Relaxed structures from a DFT study of Zn on C's site in C (Fd-3m)

They can include metastable forms and reference structures, such as a clean host or a free molecule. Learned potentials proposed many of the starting structures, and made any amorphous part.

A periodic cell (C255Zn, charge -1, net moment 1 μB), relaxed in DD-r2SCAN (17.3% exact exchange):
256
Lattice="-7.0916 7.0916 7.0916 7.0916 -7.0916 7.0916 7.0916 7.0916 -7.0916" pbc="T T T"
C 6.209 6.213 -6.197
C 7.09 5.321 -5.316
C 5.319 7.093 -5.313
C 6.202 4.432 -4.429
C 4.431 6.205 -4.428
C 3.544 3.543 -3.542
C 7.085 3.55 -3.546
C 5.316 5.319 -3.544
C 3.545 7.09 -3.544
C 2.659 2.66 -2.656
C 6.202 2.66 -2.659
C 9.712 2.696 -2.658
C 4.431 4.433 -2.658
C 7.965 4.444 -2.658
C 2.659 6.205 -2.658
C 6.202 6.208 -2.657
C 4.434 7.976 -2.657
C 2.67 9.739 -2.658
C 3.545 1.773 -1.772
C 7.088 1.773 -1.774
C 10.593 1.812 -1.8
C 5.317 3.546 -1.773
C 1.785 3.559 -1.768
C 8.843 3.566 -1.777
C 3.548 5.322 -1.771
C 7.085 5.324 -1.773
C 1.772 7.091 -1.773
C 5.318 7.092 -1.772
C 3.55 8.859 -1.773
C 1.792 10.617 -1.777
C 2.661 0.887 -0.884
C 0.912 2.686 -0.884
C 4.432 2.659 -0.887
C 7.972 2.662 -0.889
C 2.666 4.44 -0.887
C 6.203 4.433 -0.888
C 4.433 6.207 -0.887
C 2.659 7.977 -0.888
C 6.203 7.977 -0.886
C 0.888 9.746 -0.889
C 0.038 0.027 0.044
C 3.546 0.001 0.001
C 7.089 -0.001 0
C 10.617 -0.004 0.02
C 1.785 1.779 0.009
C 5.319 1.767 -0.005
C 8.861 1.772 -0.002
C 3.548 3.548 0
C 7.09 3.542 -0.004
C 0.005 3.559 0.009
C 1.774 5.322 0
C 5.318 5.318 -0.001
C 3.544 7.092 -0.001
C 7.09 7.091 0
C 1.768 8.864 -0.004
C 5.317 8.864 0
C 2.662 -0.884 0.89
C 6.203 -0.887 0.887
C 9.726 -0.887 0.91
C 0.922 0.885 0.924
C 4.433 0.885 0.886
C 7.974 0.885 0.887
C 11.53 0.892 0.895
C 6.203 2.648 0.875
C -0.889 2.696 0.924
C 2.666 2.663 0.891
C 9.752 2.658 0.884
C 0.889 4.44 0.891
C 4.433 4.43 0.883
C 7.98 4.428 0.88
C 2.656 6.207 0.883
C 6.205 6.203 0.884
C 0.874 7.977 0.875
C 4.429 7.979 0.884
C 2.654 9.754 0.88
C 0.884 11.526 0.884
C 3.545 -1.769 1.771
C 7.087 -1.774 1.776
C 10.632 -1.777 1.783
C 1.792 0.005 1.794
C 5.318 -0.001 1.773
C 8.852 -0.002 1.784
C 0.007 1.781 1.789
C 3.55 1.772 1.777
C 7.091 1.767 1.769
C 10.639 1.772 1.775
C 1.775 3.549 1.777
C 5.322 3.526 1.753
C 8.867 3.542 1.77
C -1.769 3.566 1.794
C -0.002 5.324 1.777
C 3.547 5.321 1.772
C 7.096 5.31 1.76
C 1.751 7.096 1.753
C 5.316 7.09 1.772
C -0.007 8.865 1.769
C 3.536 8.87 1.761
C -1.776 10.627 1.784
C 1.768 10.641 1.77
C 6.203 4.395 2.624
C 2.621 7.977 2.624
C 2.654 -2.652 2.657
C 6.201 -2.659 2.66
C 9.746 -2.663 2.665
C 0.888 -0.883 2.664
C 4.432 -0.886 2.661
C 7.971 -0.887 2.666
C -0.884 0.89 2.666
C 2.67 0.886 2.671
C 6.204 0.884 2.659
C 9.75 0.885 2.662
C -2.657 2.662 2.664
C 0.89 2.664 2.669
C 4.435 2.655 2.657
C 7.981 2.65 2.655
C -0.888 4.444 2.671
C 2.661 4.435 2.661
C -2.66 6.206 2.661
C 0.881 6.209 2.657
C 4.432 6.206 2.655
C -0.89 7.978 2.659
C 6.197 7.971 2.661
C -2.661 9.745 2.666
C 0.876 9.755 2.655
C 3.536 -3.533 3.541
C 1.768 -1.768 3.547
C 5.317 -1.772 3.547
C 8.861 -1.774 3.549
C -0.001 0.002 3.549
C 7.088 -0.002 3.549
C -1.772 1.773 3.549
C 5.319 1.77 3.546
C 8.868 1.767 3.546
C -3.542 3.542 3.547
C 3.547 3.544 3.547
C 7.099 3.53 3.538
C 1.77 5.321 3.547
C 5.345 5.275 3.507
C -3.546 7.091 3.547
C -0.004 7.093 3.546
C 3.501 7.119 3.507
C 7.115 7.061 3.522
C -1.776 8.862 3.549
C 1.756 8.873 3.538
C 5.287 8.889 3.522
C 7.086 -3.549 3.551
C 3.55 0.001 3.552
C 1.776 1.773 3.552
C -0.001 3.55 3.552
C -1.773 5.324 3.552
C 6.339 6.033 4.298
C 4.259 8.113 4.298
C 6.197 -4.433 4.44
C 4.429 -2.656 4.432
C 7.977 -2.659 4.435
C 2.659 -0.885 4.434
C 6.203 -0.887 4.434
C 0.886 0.887 4.435
C 4.434 0.885 4.435
C 7.978 0.884 4.432
C -0.887 2.66 4.435
C 2.658 2.657 4.435
C 6.207 2.654 4.429
C -2.659 4.433 4.434
C 0.883 4.432 4.435
C 4.438 4.424 4.427
C 8.013 4.395 4.434
C -4.43 6.203 4.432
C -0.889 6.208 4.435
C 2.65 6.213 4.427
C -2.661 7.977 4.434
C 0.879 7.981 4.429
C 5.316 -3.544 5.321
C 3.544 -1.771 5.319
C 7.09 -1.772 5.32
C 1.772 0 5.32
C 5.318 0 5.319
C -0.004 1.77 5.321
C 3.545 1.771 5.32
C 7.091 1.77 5.317
C -1.774 3.546 5.32
C 1.761 3.535 5.321
C 5.319 3.541 5.317
C -3.545 5.318 5.319
C -0.003 5.319 5.32
C 3.525 5.299 5.323
C 7.13 5.275 5.292
C -5.318 7.09 5.321
C -1.774 7.092 5.319
C 1.767 7.093 5.317
Zn 5.35 7.124 5.287
C 7.115 -5.294 5.35
C 4.432 -4.428 6.205
C 2.656 -2.655 6.204
C 6.205 -2.656 6.208
C 0.885 -0.885 6.205
C 4.433 -0.886 6.204
C 7.976 -0.886 6.204
C 2.659 0.885 6.206
C 6.202 0.885 6.203
C -2.659 2.659 6.205
C 0.879 2.653 6.206
C 4.431 2.656 6.206
C -4.429 4.43 6.204
C -0.889 4.433 6.206
C 2.635 4.409 6.206
C 6.209 4.424 6.198
C -6.202 6.206 6.205
C -2.66 6.207 6.204
C 0.882 6.205 6.206
C -0.889 7.976 6.203
C 2.65 7.983 6.198
C 6.339 -6.071 6.378
C 4.286 6.061 6.35
C 5.345 -5.28 7.136
C 3.547 -3.545 7.09
C 1.774 -1.773 7.088
C 5.318 -1.771 7.092
C 3.548 -0.001 7.088
C 7.085 0.001 7.086
C 1.769 1.77 7.093
C 5.316 1.771 7.092
C -3.547 3.548 7.088
C -0.004 3.543 7.093
C 3.541 3.537 7.096
C 7.09 3.544 7.09
C -5.319 5.321 7.09
C -1.775 5.322 7.088
C 1.763 5.315 7.096
C 5.313 5.299 7.112
C 4.433 -2.655 7.981
C 2.666 -0.886 7.971
C 6.203 -0.885 7.978
C 0.886 0.884 7.978
C 4.431 0.885 7.978
C -0.89 2.66 7.978
C 2.655 2.654 7.982
C 6.202 2.657 7.978
C -2.66 4.44 7.971
C 0.88 4.429 7.982
C 4.431 4.409 8.002
C 3.548 -1.773 8.862
C 1.785 -0.005 8.851
C 5.317 0 8.865
C -0.006 1.768 8.868
C 3.544 1.77 8.868
C 1.768 3.542 8.869
C -1.779 3.559 8.851
C 2.666 -2.663 9.748
C 0.912 -0.889 9.725
C -2.663 2.686 9.725
C 2.659 0.884 9.751
C 0.881 2.655 9.756
C 1.785 -1.782 10.632
C 1.769 1.768 10.642
C 0.884 0.879 11.531

A periodic cell (C255Zn, charge -2), relaxed in DD-r2SCAN (17.3% exact exchange):
256
Lattice="-7.0916 7.0916 7.0916 7.0916 -7.0916 7.0916 7.0916 7.0916 -7.0916" pbc="T T T"
C 6.201 6.204 -6.202
C 7.086 5.322 -5.319
C 5.316 7.092 -5.317
C 6.203 4.432 -4.431
C 4.432 6.206 -4.431
C 3.546 3.546 -3.544
C 7.089 3.545 -3.547
C 5.318 5.319 -3.545
C 3.55 7.097 -3.544
C 2.661 2.661 -2.657
C 4.432 4.432 -2.66
C 7.974 4.434 -2.662
C 2.668 6.215 -2.66
C 6.203 6.206 -2.66
C 4.433 7.98 -2.66
C 3.546 1.774 -1.773
C 7.089 1.772 -1.773
C 5.319 3.541 -1.778
C 8.865 3.542 -1.776
C 1.784 3.553 -1.766
C 3.549 5.322 -1.772
C 7.091 5.315 -1.777
C 1.775 7.096 -1.772
C 5.319 7.092 -1.774
C 3.545 8.866 -1.774
C 10.606 1.743 -1.742
C 2.661 0.889 -0.884
C 6.203 0.887 -0.886
C 9.718 0.889 -0.854
C 0.917 2.657 -0.854
C 4.432 2.659 -0.886
C 7.974 2.657 -0.885
C 2.665 4.436 -0.883
C 6.203 4.422 -0.896
C 0.889 6.212 -0.882
C 4.434 6.204 -0.889
C 2.657 7.981 -0.889
C 3.544 0.005 -0.003
C 7.086 0 0.004
C 10.629 -0.007 0.013
C 1.789 1.778 0.018
C 5.318 1.773 0
C 8.846 1.768 0.018
C 3.549 3.546 0.004
C 7.091 3.541 -0.003
C 0.006 3.553 0.013
C 1.776 5.323 0.005
C 5.323 5.301 -0.017
C -0.001 7.096 0.004
C 3.548 7.095 0.002
C 1.754 8.87 -0.017
C 2.655 -0.879 0.883
C 6.201 -0.884 0.885
C 9.746 -0.89 0.894
C 0.887 0.889 0.89
C 4.432 0.888 0.887
C 7.967 0.887 0.897
C 11.521 0.885 0.89
C -0.886 2.661 0.89
C 2.668 2.658 0.897
C 6.203 2.658 0.887
C 9.748 2.657 0.889
C 0.889 4.436 0.894
C 4.434 4.43 0.885
C 7.98 4.425 0.883
C -0.888 6.215 0.897
C 2.662 6.209 0.89
C 6.201 6.173 0.855
C 0.883 7.981 0.885
C 4.434 7.981 0.885
C 2.626 9.748 0.855
C 0.878 11.527 0.883
C 5.347 7.061 1.743
C 3.514 8.894 1.743
C 3.538 -1.761 1.766
C 7.087 -1.774 1.777
C 10.636 -1.777 1.778
C 1.768 0.005 1.773
C 5.316 0.001 1.774
C 8.86 0 1.778
C -0.001 1.774 1.774
C 3.55 1.774 1.778
C 7.085 1.771 1.778
C 10.637 1.772 1.774
C -1.773 3.546 1.774
C 1.775 3.546 1.778
C 5.319 3.545 1.774
C 8.867 3.541 1.773
C -0.001 5.322 1.778
C 3.548 5.32 1.777
C 7.097 5.306 1.767
C -1.773 7.097 1.778
C 1.773 7.095 1.777
C -0.002 8.866 1.774
C -1.776 10.632 1.778
C 1.759 10.644 1.766
C 6.201 -2.658 2.663
C 9.752 -2.658 2.662
C 2.627 -2.628 2.663
C 0.875 -0.876 2.661
C 4.43 -0.884 2.658
C 7.978 -0.884 2.662
C -0.89 0.889 2.661
C 2.659 0.888 2.66
C 6.202 0.887 2.662
C 9.75 0.887 2.661
C -2.658 2.657 2.661
C 0.885 2.659 2.661
C 4.433 2.659 2.662
C 7.977 2.658 2.66
C -0.888 4.432 2.661
C 2.657 4.43 2.662
C 6.206 4.429 2.658
C -2.659 6.206 2.66
C 0.883 6.204 2.662
C 4.434 6.204 2.663
C -0.888 7.98 2.662
C 2.657 7.981 2.663
C -2.66 9.749 2.662
C 0.882 9.752 2.658
C 3.514 -3.515 3.517
C 1.754 -1.755 3.541
C 5.318 -1.772 3.546
C -0.006 0.005 3.545
C 3.545 0.001 3.545
C 7.09 0.001 3.548
C -1.774 1.773 3.546
C 1.772 1.773 3.546
C 5.318 1.773 3.546
C 8.863 1.773 3.546
C -3.542 3.541 3.545
C -0.006 3.541 3.548
C 3.545 3.545 3.548
C 7.09 3.545 3.545
C -1.774 5.319 3.546
C 5.318 5.318 3.546
C -3.546 7.092 3.545
C -0.002 7.092 3.548
C -1.774 8.864 3.546
C 1.771 8.864 3.546
C 7.121 -3.515 3.576
C 8.881 -1.755 3.551
C 1.754 5.301 3.551
C 3.514 7.061 3.576
C 4.434 -2.658 4.429
C 8.009 -2.628 4.43
C 2.657 -0.884 4.43
C 6.206 -0.884 4.434
C 0.885 0.887 4.432
C 4.433 0.887 4.431
C 7.977 0.888 4.432
C -0.89 2.657 4.432
C 2.659 2.658 4.432
C 6.202 2.659 4.431
C 9.75 2.659 4.431
C -2.66 4.432 4.432
C 0.875 4.422 4.432
C 4.43 4.429 4.434
C 7.978 4.43 4.43
C -4.431 6.204 4.43
C -0.889 6.206 4.432
C 2.626 6.173 4.43
C 6.201 6.204 4.429
C -2.66 7.98 4.431
C 0.882 7.976 4.434
C -0.888 9.749 4.431
C 2.657 9.748 4.429
C 6.348 -4.288 4.577
C 4.287 7.834 4.577
C 5.347 -3.515 5.35
C 3.548 -1.774 5.316
C 7.097 -1.761 5.326
C 1.775 0 5.314
C 5.319 0.001 5.319
C -0.001 1.772 5.318
C 3.55 1.771 5.314
C 7.085 1.774 5.314
C -1.775 3.546 5.318
C 1.768 3.541 5.32
C 5.316 3.545 5.319
C 8.86 3.546 5.314
C -3.547 5.322 5.314
C -0.006 5.315 5.32
C 3.538 5.306 5.326
C 7.087 5.32 5.315
C -1.776 7.097 5.314
C 1.759 7.085 5.326
C 7.121 -5.289 5.35
C 5.288 7.061 5.35
C 6.201 -6.202 6.207
C 4.434 -4.436 6.207
C 2.662 -2.663 6.202
C 6.201 -2.628 6.237
C 0.889 -0.89 6.198
C 4.434 -0.884 6.207
C -0.886 0.885 6.203
C 2.668 0.887 6.195
C 6.203 0.888 6.205
C -2.662 2.661 6.203
C 0.887 2.657 6.203
C 4.432 2.658 6.205
C 7.967 2.658 6.195
C -4.437 4.436 6.198
C -0.89 4.434 6.203
C 2.655 4.425 6.209
C 6.201 4.43 6.207
C -2.66 6.215 6.195
C 0.878 6.202 6.209
C 4.434 6.173 6.237
C 7.087 -7.088 7.091
C 5.318 -5.319 7.093
C 3.548 -3.55 7.091
C 1.776 -1.777 7.088
C 5.323 -1.755 7.11
C 0.006 -0.007 7.08
C 3.549 0 7.088
C -1.774 1.773 7.091
C 1.789 1.768 7.074
C 5.318 1.773 7.092
C -0.005 3.542 7.093
C 3.544 3.541 7.096
C 7.086 3.546 7.088
C -3.554 3.553 7.08
C -5.324 5.323 7.088
C -1.779 5.336 7.074
C 1.768 5.315 7.096
C 5.312 5.301 7.11
C 0.917 0.889 7.947
C -2.658 4.464 7.947
C 4.434 -2.658 7.981
C 2.665 -0.89 7.975
C 4.432 0.887 7.979
C -0.891 2.656 7.977
C 2.661 2.657 7.977
C 6.203 2.659 7.979
C 0.882 4.429 7.982
C 4.432 4.422 7.989
C 0.03 1.743 8.834
C -1.803 3.577 8.834
C 3.549 -1.777 8.865
C 1.784 -0.007 8.858
C 3.546 1.772 8.865
C 1.771 3.542 8.869
C -0.744 0.742 9.608
C -2.804 2.803 9.607
C 2.661 0.885 9.75
C 2.668 -2.67 9.752
C 0.917 -0.918 9.754
C 0.887 2.656 9.755
C 1.789 -1.791 10.633
C 0.03 -0.031 10.609
Zn -1.774 1.773 10.638
C 1.773 1.773 10.638
C 0.887 0.89 11.521
C 1.771 0.004 12.407
C 0.882 -0.883 13.294

A periodic cell (C255Zn, charge -1, net moment 1 μB), relaxed in r2SCAN:
256
Lattice="-7.1201 7.1201 7.1201 7.1201 -7.1201 7.1201 7.1201 7.1201 -7.1201" pbc="T T T"
C 6.234 6.237 -6.221
C 7.118 5.343 -5.338
C 5.341 7.122 -5.335
C 6.227 4.45 -4.447
C 4.449 6.23 -4.446
C 3.558 3.557 -3.556
C 7.113 3.564 -3.56
C 5.338 5.341 -3.558
C 3.559 7.119 -3.558
C 2.67 2.67 -2.667
C 6.226 2.671 -2.67
C 9.751 2.706 -2.668
C 4.449 4.45 -2.669
C 7.997 4.462 -2.669
C 2.669 6.23 -2.669
C 6.227 6.233 -2.668
C 4.452 8.008 -2.668
C 2.68 9.778 -2.669
C 3.559 1.78 -1.779
C 7.116 1.781 -1.781
C 10.636 1.818 -1.808
C 1.792 3.573 -1.775
C 5.338 3.56 -1.78
C 8.879 3.58 -1.785
C 3.563 5.344 -1.778
C 7.113 5.346 -1.781
C 1.779 7.119 -1.78
C 5.339 7.12 -1.779
C 3.565 8.894 -1.781
C 1.799 10.66 -1.785
C 2.672 0.891 -0.887
C 0.915 2.696 -0.887
C 4.45 2.669 -0.891
C 8.004 2.673 -0.893
C 2.677 4.458 -0.89
C 6.227 4.451 -0.891
C 4.45 6.232 -0.89
C 2.669 8.009 -0.891
C 6.228 8.009 -0.889
C 0.892 9.786 -0.893
C 0.037 0.028 0.044
C 3.561 0.001 0.001
C 7.117 -0.001 0
C 10.66 -0.006 0.02
C 1.792 1.786 0.01
C 5.34 1.774 -0.005
C 8.897 1.779 -0.002
C 0.005 3.573 0.01
C 3.563 3.563 0
C 7.118 3.557 -0.005
C 1.781 5.344 0
C 5.339 5.34 -0.001
C 3.559 7.121 -0.001
C 7.119 7.119 0
C 1.775 8.899 -0.005
C 5.338 8.9 0
C 2.673 -0.888 0.893
C 6.228 -0.89 0.89
C 9.765 -0.89 0.914
C 0.925 0.889 0.928
C 4.45 0.889 0.89
C 8.006 0.888 0.89
C 11.576 0.895 0.899
C -0.892 2.706 0.928
C 2.676 2.673 0.894
C 6.228 2.658 0.879
C 9.792 2.668 0.888
C 4.451 4.447 0.886
C 8.012 4.446 0.883
C 0.892 4.457 0.894
C 2.666 6.232 0.886
C 6.23 6.228 0.887
C 0.877 8.009 0.879
C 4.446 8.011 0.887
C 2.665 9.793 0.883
C 0.887 11.573 0.888
C 3.559 -1.776 1.778
C 7.116 -1.781 1.783
C 10.675 -1.784 1.79
C 1.799 0.005 1.801
C 5.339 -0.001 1.78
C 8.888 -0.002 1.791
C 0.007 1.789 1.797
C 3.564 1.779 1.784
C 7.12 1.774 1.776
C 10.682 1.779 1.782
C 5.344 3.54 1.761
C -1.776 3.58 1.801
C 1.783 3.564 1.784
C 8.903 3.556 1.777
C -0.002 5.345 1.784
C 3.561 5.342 1.78
C 7.125 5.331 1.767
C 1.759 7.125 1.761
C 5.337 7.118 1.779
C -0.007 8.901 1.776
C 3.55 8.906 1.767
C -1.783 10.669 1.791
C 1.775 10.684 1.777
C 6.228 4.413 2.634
C 2.631 8.009 2.634
C 2.665 -2.663 2.667
C 6.226 -2.669 2.67
C 9.785 -2.673 2.676
C 0.892 -0.887 2.675
C 4.45 -0.889 2.671
C 8.003 -0.891 2.677
C -0.888 0.893 2.677
C 2.681 0.889 2.682
C 6.229 0.887 2.67
C 9.789 0.888 2.673
C -2.668 2.673 2.675
C 0.893 2.675 2.68
C 4.452 2.665 2.668
C 8.013 2.661 2.666
C -0.892 4.462 2.682
C 2.672 4.453 2.672
C -2.671 6.231 2.671
C 0.884 6.233 2.667
C 4.45 6.231 2.666
C -0.894 8.01 2.67
C 6.222 8.003 2.671
C -2.672 9.784 2.677
C 0.88 9.795 2.666
C 5.368 5.297 3.522
C 3.516 7.148 3.522
C 7.144 7.089 3.536
C 5.308 8.924 3.536
C 7.114 -3.563 3.565
C 3.55 -3.547 3.555
C 1.775 -1.775 3.561
C 5.338 -1.78 3.561
C 8.896 -1.781 3.564
C -0.001 0.002 3.563
C 3.565 0.001 3.566
C 7.116 -0.002 3.563
C -1.779 1.781 3.563
C 1.783 1.781 3.566
C 5.341 1.777 3.56
C 8.903 1.774 3.56
C 7.128 3.544 3.552
C -3.556 3.557 3.561
C 0 3.564 3.566
C 3.562 3.559 3.561
C -1.78 5.346 3.566
C 1.777 5.343 3.561
C -3.561 7.119 3.561
C -0.004 7.122 3.56
C -1.783 8.898 3.563
C 1.762 8.909 3.552
C 6.364 6.059 4.316
C 4.277 8.144 4.316
C 4.446 -2.667 4.449
C 6.232 2.664 4.447
C 4.456 4.442 4.446
C -4.448 6.228 4.449
C 2.661 6.237 4.446
C 0.883 8.013 4.447
C 6.222 -4.451 4.458
C 8.009 -2.669 4.453
C 2.669 -0.888 4.452
C 6.228 -0.89 4.452
C 0.89 0.89 4.453
C 4.452 0.888 4.453
C 8.01 0.887 4.45
C -0.891 2.671 4.453
C 2.669 2.668 4.453
C 8.045 4.413 4.452
C -2.67 4.451 4.452
C 0.886 4.45 4.453
C -0.893 6.233 4.453
C -2.671 8.009 4.451
C 5.337 -3.558 5.342
C 3.559 -1.778 5.34
C 7.119 -1.78 5.342
C 1.779 0 5.341
C 5.339 0 5.34
C -0.004 1.777 5.342
C 3.559 1.779 5.342
C 7.119 1.777 5.339
C 1.768 3.549 5.342
C -1.781 3.56 5.341
C 5.341 3.555 5.339
C -3.56 5.34 5.34
C -0.003 5.341 5.342
C 3.54 5.322 5.347
C 7.157 5.297 5.312
C -5.339 7.118 5.342
C -1.782 7.12 5.34
C 1.774 7.122 5.339
Zn 5.372 7.153 5.308
C 7.143 -5.316 5.371
C 4.45 -4.445 6.229
C 2.666 -2.666 6.228
C 6.23 -2.667 6.233
C 0.888 -0.889 6.23
C 4.45 -0.889 6.229
C 8.008 -0.889 6.229
C 2.669 0.889 6.231
C 6.227 0.888 6.228
C -2.67 2.669 6.23
C 0.883 2.664 6.231
C 4.449 2.666 6.231
C -4.447 4.447 6.228
C 2.645 4.427 6.231
C 6.234 4.442 6.223
C -0.892 4.45 6.231
C -6.226 6.231 6.229
C -2.67 6.232 6.229
C 0.885 6.23 6.231
C -0.893 8.008 6.228
C 2.661 8.015 6.224
C 6.363 -6.096 6.402
C 4.309 6.091 6.37
C 3.561 -3.559 7.118
C 1.782 -1.78 7.117
C 5.339 -1.778 7.121
C 3.563 -0.001 7.117
C 7.113 0.001 7.115
C 1.776 1.777 7.121
C 5.338 1.779 7.12
C -3.561 3.563 7.117
C -0.004 3.557 7.121
C 3.555 3.551 7.125
C 7.118 3.559 7.118
C -5.34 5.342 7.118
C -1.782 5.344 7.117
C 1.77 5.336 7.125
C 5.333 5.322 7.139
C 5.367 -5.302 7.164
C 4.451 -2.666 8.013
C 2.677 -0.889 8.003
C 6.227 -0.888 8.01
C 0.889 0.887 8.01
C 4.449 0.889 8.01
C -0.894 2.67 8.01
C 2.665 2.664 8.014
C 6.227 2.668 8.01
C 0.883 4.447 8.014
C 4.448 4.427 8.034
C -2.671 4.458 8.003
C 3.563 -1.78 8.898
C 1.793 -0.005 8.887
C 5.338 0 8.9
C -0.006 1.775 8.904
C 3.558 1.777 8.903
C -1.786 3.573 8.887
C 1.775 3.556 8.904
C 2.676 -2.674 9.787
C 0.916 -0.893 9.764
C 2.67 0.887 9.79
C -2.674 2.696 9.764
C 0.884 2.665 9.795
C 1.792 -1.789 10.675
C 1.776 1.775 10.685
C 0.888 0.883 11.577
